Relaxed structures: Pnma Cr3C(010) on P21/c La2SiO5(010)

5 cells of Cr3C(010) on 2 of La2SiO5(010), with [101] along [001]; the film is strained by +4.0% and +2.2% in the plane and −2.8% along its normal. The learned potential PET-MAD placed the film on the substrate, for up to three pairs of terminations. DFT then relaxed up to 6 Å on each side of the interface, with the rest of the substrate held and the rest of the film rigid, and the same atoms of each slab alone.

The interface (40 C, 120 Cr, 40 La, 100 O and 20 Si atoms), relaxed in r2SCAN+rVV10:
320
Lattice="7.0117 0 0 1.0877 17.5877 0 0 0 44.8" pbc="T T F"
O 6.731 3.738 6.776
O 3.769 12.532 6.776
O 6.83 1.078 7.563
O 1.026 7.808 7.572
La 5.91 8.633 7.62
O 3.867 9.871 7.563
O 5.076 16.602 7.572
La 2.948 17.427 7.62
La 0.918 5.48 7.823
La 4.968 14.274 7.823
Si 6.632 2.646 7.93
Si 3.67 11.44 7.93
O 5.764 6.298 8.008
O 2.802 15.091 8.008
O 3.266 5.423 8.36
O 7.315 14.217 8.36
O 5.292 2.623 8.929
O 2.33 11.416 8.929
O 0.806 3.132 8.988
O 4.856 11.926 8.988
Si 4.555 6.111 9.078
Si 1.593 14.904 9.078
La 5.159 0.142 9.255
La 2.197 8.936 9.255
O 2.796 0.94 9.377
O 6.845 9.734 9.377
O 4.349 7.703 9.49
O 1.387 16.497 9.49
La 3.096 3.392 9.769
La 7.146 12.186 9.769
O 4.907 5.214 10.378
O 1.329 5.254 10.414
O 1.945 14.008 10.378
O 5.379 14.048 10.414
La 6.537 3.397 11.136
La 3.575 12.191 11.136
La 1.575 0.075 11.32
O 6.346 0.999 11.297
O 0.948 7.767 11.273
La 5.625 8.869 11.32
O 3.384 9.793 11.297
O 4.997 16.561 11.273
O 1.717 2.571 11.748
Si 1.122 6.204 11.694
O 5.767 11.365 11.748
Si 5.171 14.997 11.694
O 4.192 3.191 12.012
O 1.23 11.985 12.012
O 6.881 5.59 12.552
O 3.919 14.383 12.552
O 2.348 6.218 12.802
O 6.398 15.012 12.802
Si 2.915 2.626 12.856
Si 6.964 11.42 12.856
O 4.709 7.8 13.22
La 2.444 8.693 13.206
O 1.747 16.594 13.22
La 6.494 17.486 13.206
O 3.111 1.05 13.265
O 7.161 9.844 13.265
La 4.545 5.372 13.426
La 1.583 14.166 13.426
O 2.676 3.582 14.127
O 6.726 12.375 14.127
O 6.182 3.582 14.166
O 3.22 12.375 14.166
La 1.04 5.372 14.867
La 5.089 14.166 14.867
O 6.617 1.05 15.029
O 3.655 9.844 15.029
O 1.203 7.8 15.074
La 5.95 8.693 15.087
O 5.253 16.594 15.074
La 2.988 17.486 15.087
Si 6.421 2.626 15.437
Si 3.459 11.42 15.437
O 5.854 6.218 15.492
O 2.892 15.012 15.492
O 3.375 5.59 15.741
O 7.425 14.383 15.741
O 0.674 3.204 16.303
O 4.724 11.998 16.303
O 5.208 2.575 16.553
Si 4.641 6.167 16.607
O 2.246 11.369 16.553
Si 1.679 14.961 16.607
La 5.111 0.101 16.957
O 2.846 0.994 16.971
O 4.444 7.744 17.016
La 2.149 8.895 16.957
O 6.896 9.788 16.971
O 1.482 16.538 17.016
La 3.01 3.422 17.177
La 7.06 12.216 17.177
O 1.373 5.212 17.917
O 4.879 5.212 17.878
O 1.917 14.006 17.878
O 5.423 14.006 17.917
La 6.516 3.422 18.618
La 3.554 12.216 18.618
La 1.605 0.101 18.838
O 6.352 0.994 18.825
O 0.938 7.744 18.779
La 5.655 8.895 18.838
O 3.39 9.788 18.825
O 4.988 16.538 18.779
O 1.702 2.575 19.242
Si 1.135 6.167 19.188
O 5.751 11.369 19.242
Si 5.185 14.961 19.188
O 4.18 3.204 19.492
O 1.218 11.998 19.492
O 6.87 5.613 20.035
O 3.896 14.427 20.024
O 2.334 6.241 20.312
O 6.391 15.015 20.293
Si 2.912 2.603 20.353
Si 6.965 11.395 20.357
O 1.753 16.58 20.731
La 6.513 17.517 20.74
O 3.114 1.035 20.761
O 4.73 7.826 20.782
La 2.484 8.73 20.754
O 7.151 9.831 20.816
La 1.565 14.163 20.831
La 4.524 5.385 20.854
O 3.385 12.282 21.433
O 2.624 3.546 21.616
O 6.196 3.636 21.594
O 6.737 12.361 21.615
La 0.988 5.343 22.298
La 5.024 14.19 22.256
O 6.774 1.13 22.442
O 3.88 9.847 22.596
O 5.245 16.639 22.627
O 1.244 7.872 22.694
La 2.975 17.471 22.663
La 6.019 8.649 22.775
Si 3.55 11.461 22.814
Si 6.371 2.664 22.88
O 5.784 6.235 22.943
O 2.825 14.926 22.95
O 7.316 14.407 23.061
O 3.285 5.502 23.156
O 4.946 2.354 23.634
O 2.145 11.347 23.624
O 4.732 12.154 23.702
O 0.549 3.335 23.798
Si 1.522 15.036 23.925
Si 4.577 5.968 24.009
O 1.328 16.587 24.227
La 7.088 12.17 24.312
La 5.198 0.133 24.455
La 2.906 3.185 24.487
La 2.324 9.077 24.48
O 4.292 7.402 24.729
O 2.668 0.804 24.832
O 7.068 9.826 24.841
O 4.902 4.747 25.007
O 1.554 14.076 25.246
Cr 2.144 0.47 26.593
Cr 4.075 7.144 26.649
Cr 7.187 10.195 26.743
Cr 4.984 4.237 26.774
Cr 2.686 13.849 26.813
Cr 7.288 14.47 26.804
Cr 0.453 3.075 26.873
Cr 4.394 11.521 26.872
Cr 1.381 7.363 26.988
Cr 5.897 17.095 27.038
Cr 5.021 14.795 27.413
Cr 6.997 0.774 27.501
Cr 4.38 1.983 27.546
Cr 3.438 8.987 27.515
Cr 2.012 11.341 27.512
Cr 6.559 12.456 27.499
Cr 2.858 4.419 27.585
Cr 0.346 5.442 27.606
Cr 6.033 7.848 27.585
Cr 2.473 16.038 27.576
Cr 2.107 2.081 28.41
Cr 5.029 5.601 28.527
Cr 5.565 10.253 28.524
Cr 1.067 9.07 28.616
Cr 4.128 12.618 28.643
Cr 7.09 16.087 28.621
C 1.525 0.166 28.726
Cr 6.431 3.155 28.67
C 1.264 3.943 28.742
Cr 2.54 6.711 28.702
C 4.364 7.539 28.747
C 3.557 10.657 28.745
Cr 1.571 13.696 28.715
C 3.426 14.541 28.717
Cr 4.579 17.258 28.692
C 5.379 0.538 28.782
C 4.461 3.651 28.762
C 0.517 7.097 28.846
C 7.421 11.019 28.766
C 6.537 14.138 28.753
Cr 6.996 0.847 29.926
Cr 4.398 1.932 29.907
Cr 2.938 4.333 29.928
Cr 0.409 5.407 29.935
Cr 6.001 7.91 29.918
Cr 3.484 8.989 29.917
Cr 2.044 11.353 29.917
Cr 6.478 12.46 29.923
Cr 5.022 14.893 29.917
Cr 2.506 16.011 29.869
Cr 2.313 0.744 30.653
Cr 0.854 3.115 30.663
Cr 5.301 4.276 30.67
Cr 3.897 6.637 30.686
Cr 1.353 7.773 30.684
Cr 6.902 10.138 30.672
Cr 4.377 11.252 30.657
Cr 2.892 13.678 30.678
Cr 7.386 14.796 30.676
Cr 5.95 17.181 30.677
C 3.922 1.034 31.903
C 0.817 1.464 31.902
Cr 5.79 1.832 31.902
Cr 3.246 2.993 31.903
C 6.944 4.552 31.903
C 3.839 4.982 31.902
Cr 1.8 5.349 31.902
Cr 6.268 6.51 31.903
C 2.955 8.069 31.903
C 6.861 8.499 31.902
Cr 4.822 8.867 31.902
Cr 2.278 10.028 31.903
C 5.977 11.587 31.903
C 2.872 12.017 31.902
Cr 0.833 12.384 31.902
Cr 5.301 13.545 31.903
C 1.987 15.104 31.903
C 5.894 15.534 31.902
Cr 3.855 15.902 31.902
Cr 1.311 17.063 31.903
Cr 2.314 0.71 33.14
Cr 0.853 3.126 33.139
Cr 5.336 4.228 33.14
Cr 3.876 6.644 33.139
Cr 1.347 7.745 33.14
Cr 6.898 10.161 33.139
Cr 4.369 11.263 33.14
Cr 2.908 13.679 33.139
Cr 7.391 14.78 33.14
Cr 5.931 17.196 33.139
Cr 6.95 0.884 33.856
Cr 4.422 1.983 33.853
Cr 2.96 4.402 33.856
Cr 0.433 5.501 33.853
Cr 5.982 7.919 33.856
Cr 3.455 9.018 33.853
Cr 1.993 11.437 33.856
Cr 6.477 12.536 33.853
Cr 5.015 14.954 33.856
Cr 2.488 16.053 33.853
C 1.486 0.145 35.083
C 5.326 0.522 35.079
Cr 2.02 2.097 35.139
C 4.508 3.663 35.083
C 1.336 4.039 35.079
Cr 5.042 5.615 35.139
C 0.518 7.181 35.083
C 4.359 7.557 35.079
Cr 1.052 9.132 35.139
C 3.541 10.698 35.083
C 7.381 11.075 35.079
Cr 4.074 12.65 35.139
C 6.563 14.216 35.083
C 3.391 14.592 35.079
Cr 7.097 16.167 35.139
Cr 6.51 3.249 35.15
Cr 2.521 6.767 35.15
Cr 5.543 10.284 35.15
Cr 1.553 13.802 35.15
Cr 4.575 17.32 35.15
Cr 6.948 0.849 36.267
Cr 4.428 1.992 36.265
Cr 2.958 4.366 36.267
Cr 0.438 5.509 36.265
Cr 5.981 7.884 36.267
Cr 3.461 9.027 36.265
Cr 1.991 11.401 36.267
Cr 6.483 12.544 36.265
Cr 5.013 14.919 36.267
Cr 2.494 16.062 36.265
Cr 2.315 0.722 37.172
Cr 0.89 3.142 37.178
Cr 5.337 4.239 37.172
Cr 3.912 6.659 37.178
Cr 1.348 7.757 37.172
Cr 6.934 10.177 37.178
Cr 4.37 11.274 37.172
Cr 2.945 13.694 37.178
Cr 7.392 14.792 37.172
Cr 5.967 17.212 37.178
C 3.973 1.159 38.099
C 0.7 1.422 38.104
Cr 5.771 1.95 38.088
Cr 3.191 3.03 38.09
C 6.996 4.677 38.099
C 3.722 4.939 38.104
Cr 1.781 5.468 38.088
Cr 6.213 6.547 38.09
C 3.006 8.195 38.099
C 6.744 8.457 38.104
Cr 4.804 8.986 38.088
Cr 2.223 10.065 38.09
C 6.028 11.712 38.099
C 2.755 11.974 38.104
Cr 0.814 12.503 38.088
Cr 5.245 13.582 38.09
C 2.039 15.23 38.099
C 5.777 15.492 38.104
Cr 3.836 16.021 38.088
Cr 1.256 17.1 38.09

The strained slab of Pnma Cr3C(010) alone (40 C and 120 Cr atoms), relaxed in r2SCAN+rVV10:
160
Lattice="7.0117 0 0 1.0877 17.5877 0 0 0 25.6" pbc="T T F"
Cr 2.359 0.885 7.154
Cr 0.67 3.008 7.152
Cr 5.382 4.404 7.154
Cr 3.694 6.528 7.153
Cr 1.391 7.92 7.154
Cr 6.713 10.044 7.152
Cr 4.413 11.437 7.154
Cr 2.725 13.561 7.152
Cr 7.437 14.955 7.154
Cr 5.745 17.077 7.152
Cr 6.952 0.809 7.746
Cr 2.963 4.325 7.746
Cr 5.984 7.841 7.746
Cr 1.994 11.361 7.747
Cr 5.016 14.88 7.747
Cr 4.447 1.945 7.751
Cr 0.457 5.462 7.751
Cr 3.479 8.98 7.751
Cr 6.502 12.496 7.751
Cr 2.515 16.015 7.75
Cr 1.998 2.067 8.873
Cr 6.499 3.219 8.883
Cr 5.021 5.584 8.874
Cr 2.51 6.736 8.883
Cr 1.031 9.101 8.873
Cr 5.531 10.253 8.883
Cr 4.053 12.619 8.873
Cr 1.542 13.773 8.882
Cr 7.075 16.137 8.873
Cr 4.564 17.29 8.884
C 1.428 0.082 8.971
C 5.342 0.539 8.976
C 4.451 3.599 8.971
C 1.353 4.057 8.976
C 0.461 7.117 8.972
C 4.375 7.574 8.976
C 3.483 10.635 8.971
C 7.396 11.091 8.977
C 6.505 14.152 8.97
C 3.407 14.609 8.977
Cr 6.957 0.85 10.178
Cr 4.392 1.942 10.174
Cr 2.967 4.367 10.179
Cr 0.402 5.459 10.174
Cr 5.99 7.884 10.179
Cr 3.424 8.977 10.174
Cr 2 11.402 10.179
Cr 6.446 12.495 10.174
Cr 5.023 14.92 10.179
Cr 2.457 16.013 10.174
Cr 2.278 0.719 10.94
Cr 0.843 3.14 10.944
Cr 5.3 4.237 10.94
Cr 3.865 6.658 10.944
Cr 1.31 7.754 10.94
Cr 6.887 10.176 10.944
Cr 4.332 11.272 10.94
Cr 2.898 13.693 10.944
Cr 7.355 14.789 10.94
Cr 5.92 17.211 10.944
C 3.899 1.046 12.159
C 0.794 1.476 12.158
Cr 5.767 1.843 12.158
Cr 3.223 3.004 12.159
C 6.921 4.563 12.159
C 3.816 4.993 12.158
Cr 1.777 5.361 12.158
Cr 6.245 6.522 12.159
C 2.932 8.081 12.159
C 6.838 8.511 12.158
Cr 4.799 8.878 12.158
Cr 2.255 10.039 12.159
C 5.954 11.598 12.159
C 2.849 12.028 12.158
Cr 0.81 12.396 12.158
Cr 5.278 13.557 12.159
C 1.964 15.116 12.159
C 5.871 15.546 12.158
Cr 3.832 15.913 12.158
Cr 1.288 17.074 12.159
Cr 2.291 0.722 13.396
Cr 0.83 3.138 13.396
Cr 5.313 4.239 13.396
Cr 3.853 6.655 13.396
Cr 1.323 7.757 13.396
Cr 6.875 10.173 13.396
Cr 4.346 11.274 13.396
Cr 2.885 13.69 13.396
Cr 7.368 14.792 13.396
Cr 5.907 17.208 13.396
Cr 6.927 0.896 14.113
Cr 4.399 1.995 14.11
Cr 2.937 4.413 14.113
Cr 0.41 5.512 14.11
Cr 5.959 7.931 14.113
Cr 3.432 9.03 14.11
Cr 1.97 11.448 14.113
Cr 6.454 12.547 14.11
Cr 4.992 14.966 14.113
Cr 2.465 16.065 14.11
C 1.462 0.157 15.339
C 5.303 0.533 15.336
C 4.485 3.674 15.339
C 1.313 4.051 15.336
C 0.495 7.192 15.339
C 4.336 7.569 15.336
C 3.518 10.709 15.339
C 7.358 11.086 15.336
C 6.54 14.227 15.339
C 3.368 14.604 15.336
Cr 1.997 2.109 15.395
Cr 6.487 3.261 15.407
Cr 5.019 5.626 15.395
Cr 2.497 6.779 15.407
Cr 1.029 9.144 15.395
Cr 5.52 10.296 15.407
Cr 4.051 12.661 15.395
Cr 1.53 13.814 15.407
Cr 7.074 16.179 15.395
Cr 4.552 17.331 15.407
Cr 6.925 0.86 16.524
Cr 4.405 2.003 16.522
Cr 2.936 4.378 16.524
Cr 0.415 5.521 16.522
Cr 5.958 7.895 16.524
Cr 3.438 9.038 16.522
Cr 1.968 11.413 16.524
Cr 6.46 12.556 16.522
Cr 4.99 14.93 16.524
Cr 2.47 16.073 16.522
Cr 2.292 0.733 17.428
Cr 0.867 3.153 17.434
Cr 5.314 4.251 17.428
Cr 3.889 6.671 17.434
Cr 1.325 7.768 17.428
Cr 6.912 10.188 17.434
Cr 4.347 11.286 17.428
Cr 2.922 13.706 17.434
Cr 7.369 14.803 17.428
Cr 5.944 17.224 17.434
Cr 5.748 1.962 18.345
Cr 3.168 3.041 18.347
Cr 1.758 5.48 18.345
Cr 6.19 6.559 18.347
Cr 4.781 8.997 18.345
Cr 2.2 10.076 18.347
Cr 0.791 12.515 18.345
Cr 5.223 13.594 18.347
Cr 3.813 16.032 18.345
Cr 1.233 17.111 18.347
C 3.95 1.171 18.355
C 0.677 1.433 18.361
C 6.973 4.689 18.355
C 3.699 4.951 18.361
C 2.983 8.206 18.355
C 6.721 8.468 18.361
C 6.005 11.724 18.355
C 2.732 11.986 18.361
C 2.016 15.241 18.355
C 5.754 15.503 18.361

The interface (40 C, 120 Cr, 40 La, 100 O and 20 Si atoms), relaxed in r2SCAN+rVV10:
320
Lattice="7.0117 0 0 1.0877 17.5877 0 0 0 44.8" pbc="T T F"
O 6.731 3.738 6.727
O 3.769 12.532 6.727
O 6.83 1.078 7.514
O 1.026 7.808 7.523
O 3.867 9.871 7.514
O 5.076 16.602 7.523
La 5.91 8.633 7.571
La 2.948 17.427 7.571
La 0.918 5.48 7.774
La 4.968 14.274 7.774
Si 6.632 2.646 7.881
Si 3.67 11.44 7.881
O 5.764 6.298 7.959
O 2.802 15.091 7.959
O 3.266 5.423 8.311
O 7.315 14.217 8.311
O 5.292 2.623 8.88
O 0.806 3.132 8.939
O 2.33 11.416 8.88
O 4.856 11.926 8.939
Si 4.555 6.111 9.029
Si 1.593 14.904 9.029
La 5.159 0.142 9.206
La 2.197 8.936 9.206
O 2.796 0.94 9.328
O 6.845 9.734 9.328
O 4.349 7.703 9.441
O 1.387 16.497 9.441
La 3.096 3.392 9.72
La 7.146 12.186 9.72
O 4.907 5.214 10.329
O 1.945 14.008 10.329
O 1.329 5.254 10.365
O 5.379 14.048 10.365
La 6.537 3.397 11.087
La 3.575 12.191 11.087
O 6.346 0.999 11.248
O 0.948 7.767 11.224
O 3.384 9.793 11.248
O 4.997 16.561 11.224
La 1.575 0.075 11.271
La 5.625 8.869 11.271
Si 1.122 6.204 11.645
Si 5.171 14.997 11.645
O 1.717 2.571 11.699
O 5.767 11.365 11.699
O 4.192 3.191 11.963
O 1.23 11.985 11.963
O 6.881 5.59 12.503
O 3.919 14.383 12.503
Si 2.915 2.626 12.807
O 2.348 6.218 12.753
Si 6.964 11.42 12.807
O 6.398 15.012 12.753
O 3.111 1.05 13.216
O 4.709 7.8 13.171
La 2.444 8.693 13.158
O 7.161 9.844 13.216
O 1.747 16.594 13.171
La 6.494 17.486 13.158
La 4.545 5.372 13.377
La 1.583 14.166 13.377
O 2.676 3.582 14.078
O 6.182 3.582 14.117
O 3.22 12.375 14.117
O 6.726 12.375 14.078
La 1.04 5.372 14.819
La 5.089 14.166 14.819
O 6.617 1.05 14.98
O 1.203 7.8 15.025
La 5.95 8.693 15.038
O 3.655 9.844 14.98
O 5.253 16.594 15.025
La 2.988 17.486 15.038
Si 6.421 2.626 15.389
O 5.854 6.218 15.443
Si 3.459 11.42 15.389
O 2.892 15.012 15.443
O 3.375 5.59 15.693
O 7.425 14.383 15.693
O 0.674 3.204 16.254
O 4.724 11.998 16.254
O 5.208 2.575 16.504
O 2.246 11.369 16.504
Si 4.641 6.167 16.558
Si 1.679 14.961 16.558
La 5.111 0.101 16.908
O 2.846 0.994 16.922
La 2.149 8.895 16.908
O 6.896 9.788 16.922
O 4.444 7.744 16.967
O 1.482 16.538 16.967
La 3.01 3.422 17.128
La 7.06 12.216 17.128
O 4.879 5.212 17.829
O 1.917 14.006 17.829
O 1.373 5.212 17.868
O 5.423 14.006 17.868
La 6.516 3.422 18.569
La 3.554 12.216 18.569
O 0.938 7.744 18.73
O 4.988 16.538 18.73
La 1.605 0.101 18.789
O 6.352 0.994 18.776
La 5.655 8.895 18.789
O 3.39 9.788 18.776
Si 1.135 6.167 19.139
Si 5.185 14.961 19.139
O 1.702 2.575 19.193
O 5.751 11.369 19.193
O 4.18 3.204 19.443
O 1.218 11.998 19.443
O 6.916 5.485 20.037
O 3.894 14.439 19.973
O 6.404 15.034 20.231
Si 2.912 2.637 20.313
O 2.332 6.264 20.261
Si 6.968 11.396 20.299
O 4.723 7.796 20.671
La 2.463 8.738 20.702
O 7.165 9.826 20.706
O 3.094 1.097 20.824
La 1.566 14.164 20.791
O 1.746 16.666 20.76
La 6.514 17.537 20.754
La 4.513 5.412 20.861
O 3.265 12.344 21.373
O 2.689 3.68 21.507
O 6.718 12.343 21.567
La 5.054 14.158 22.189
O 5.57 3.515 22.414
La 1.024 5.498 22.363
O 3.766 9.914 22.442
O 1.246 7.883 22.621
La 5.945 8.722 22.631
O 5.26 16.599 22.555
O 6.683 1.107 22.741
Si 3.417 11.498 22.742
La 3.018 17.404 22.737
O 5.819 6.297 22.93
O 2.864 14.871 22.879
O 3.31 5.699 23.05
O 7.355 14.411 23.029
Si 6.581 2.648 23.344
O 1.012 3.339 23.553
O 2.034 11.362 23.597
O 4.62 12.186 23.604
Si 1.628 14.816 23.93
La 3.409 3.247 24.023
Si 4.534 6.292 23.957
O 4.337 7.824 24.366
La 2.27 9.104 24.447
La 6.895 12.099 24.352
O 3.107 0.968 24.525
La 6.441 17.431 24.53
O 6.879 9.711 24.571
O 1.535 16.294 24.555
O 5.863 2.485 24.846
O 4.649 5.142 25.098
O 1.635 13.723 25.141
Cr 2.851 0.675 26.386
Cr 6.305 9.657 26.365
Cr 6.971 2.015 26.523
Cr 5.651 4.204 26.506
C 1.279 5.652 26.471
Cr 3.188 5.16 26.639
Cr 2.342 12.534 26.583
Cr 7.728 14.862 26.584
Cr 4.554 11.308 26.695
Cr 5.317 15.857 26.739
Cr 1.857 7.454 26.919
C 1.667 1.958 27.538
Cr 3.483 2.91 27.547
Cr 1.112 4.041 27.499
Cr 2.644 9.968 27.521
Cr 7.195 11.196 27.511
Cr 5.677 13.573 27.508
Cr 1.73 17.451 27.51
Cr 4.971 0.662 27.581
Cr 6.813 6.261 27.615
Cr 4.082 7.63 27.623
C 6.981 16.46 27.622
C 3.661 16.731 27.614
C 5.482 2.587 27.702
C 4.88 5.755 27.7
C 0.795 9.211 27.684
C 4.639 9.55 27.66
C 7.651 13.15 27.652
Cr 3.19 14.809 27.657
C 3.845 12.906 27.751
Cr 5.638 4.242 28.848
Cr 3.127 5.378 28.787
Cr 6.194 8.928 28.817
Cr 4.782 11.32 28.841
Cr 7.778 14.903 28.808
Cr 2.66 0.75 28.917
Cr 7.117 1.871 28.904
Cr 1.722 7.788 28.912
Cr 2.196 12.434 28.859
Cr 5.28 16.019 28.888
Cr 4.755 2.012 29.596
Cr 2.219 3.103 29.575
Cr 0.755 5.448 29.581
Cr 5.254 6.663 29.58
Cr 3.836 9.026 29.581
Cr 1.31 10.157 29.571
Cr 6.872 12.608 29.573
Cr 4.343 13.701 29.597
Cr 2.895 16.094 29.574
Cr 7.371 17.204 29.586
C 6.263 1.271 30.831
C 3.161 1.731 30.843
Cr 6.87 3.242 30.828
Cr 4.324 4.355 30.815
C 2.301 4.789 30.817
C 6.168 5.226 30.828
Cr 2.878 6.756 30.843
Cr 7.356 7.882 30.844
C 5.326 8.322 30.822
C 2.213 8.77 30.849
Cr 5.957 10.276 30.792
Cr 3.398 11.399 30.818
C 1.33 11.823 30.825
C 5.241 12.267 30.829
Cr 1.946 13.8 30.844
Cr 6.416 14.918 30.833
C 4.364 15.36 30.831
C 1.255 15.792 30.809
Cr 1.316 0.862 30.859
Cr 4.986 17.334 30.885
Cr 4.779 2.036 32.072
Cr 2.25 3.138 32.072
Cr 0.789 5.554 32.072
Cr 5.272 6.655 32.072
Cr 3.812 9.071 32.072
Cr 1.283 10.173 32.072
Cr 6.834 12.589 32.072
Cr 4.305 13.69 32.072
Cr 2.844 16.106 32.072
Cr 7.327 17.208 32.072
Cr 2.671 0.763 32.786
Cr 0.143 1.862 32.788
Cr 5.693 4.281 32.786
Cr 3.165 5.38 32.788
Cr 1.703 7.798 32.786
Cr 6.188 8.897 32.788
Cr 4.726 11.316 32.786
Cr 2.198 12.415 32.788
Cr 7.748 14.833 32.786
Cr 5.22 15.932 32.788
Cr 5.064 0.631 33.986
C 1.755 2.181 34.037
C 5.646 2.616 34.037
Cr 3.618 3.016 34.001
Cr 1.075 4.149 33.986
C 4.777 5.699 34.037
C 1.657 6.134 34.037
Cr 6.641 6.534 34.001
Cr 4.097 7.667 33.986
C 0.787 9.216 34.037
C 4.679 9.651 34.037
Cr 2.651 10.051 34.001
Cr 7.119 11.184 33.986
C 3.81 12.734 34.037
C 7.701 13.169 34.037
Cr 5.673 13.569 34.001
Cr 3.13 14.702 33.986
C 6.832 16.252 34.037
C 3.711 16.686 34.037
Cr 1.684 17.086 34.001
Cr 2.683 0.774 35.258
Cr 0.123 1.868 35.259
Cr 5.705 4.292 35.258
Cr 3.146 5.386 35.259
Cr 1.716 7.809 35.258
Cr 6.168 8.903 35.259
Cr 4.738 11.327 35.258
Cr 2.178 12.421 35.259
Cr 7.76 14.844 35.258
Cr 5.2 15.938 35.259
Cr 4.757 2.025 36.008
Cr 2.202 3.135 36.014
Cr 0.768 5.543 36.008
Cr 5.224 6.652 36.014
Cr 3.79 9.06 36.008
Cr 1.235 10.17 36.014
Cr 6.812 12.578 36.008
Cr 4.257 13.687 36.014
Cr 2.823 16.096 36.008
Cr 7.279 17.205 36.014
C 6.357 1.334 37.209
C 3.106 1.623 37.22
C 2.368 4.851 37.209
C 6.128 5.14 37.22
C 5.39 8.369 37.209
C 2.139 8.658 37.22
C 1.401 11.887 37.209
C 5.161 12.176 37.22
C 4.423 15.404 37.209
C 1.172 15.693 37.22
Cr 1.3 0.852 37.262
Cr 6.854 3.251 37.268
Cr 4.322 4.369 37.262
Cr 2.865 6.769 37.268
Cr 7.345 7.887 37.262
Cr 5.887 10.286 37.268
Cr 3.355 11.404 37.262
Cr 1.897 13.804 37.268
Cr 6.377 14.922 37.262
Cr 4.92 17.321 37.268
Cr 4.735 2.12 38.132
Cr 2.127 3.159 38.128
Cr 0.746 5.637 38.132
Cr 5.149 6.677 38.128
Cr 3.768 9.155 38.132
Cr 1.16 10.194 38.128
Cr 6.79 12.672 38.132
Cr 4.182 13.712 38.128
Cr 2.801 16.19 38.132
Cr 7.204 17.229 38.128
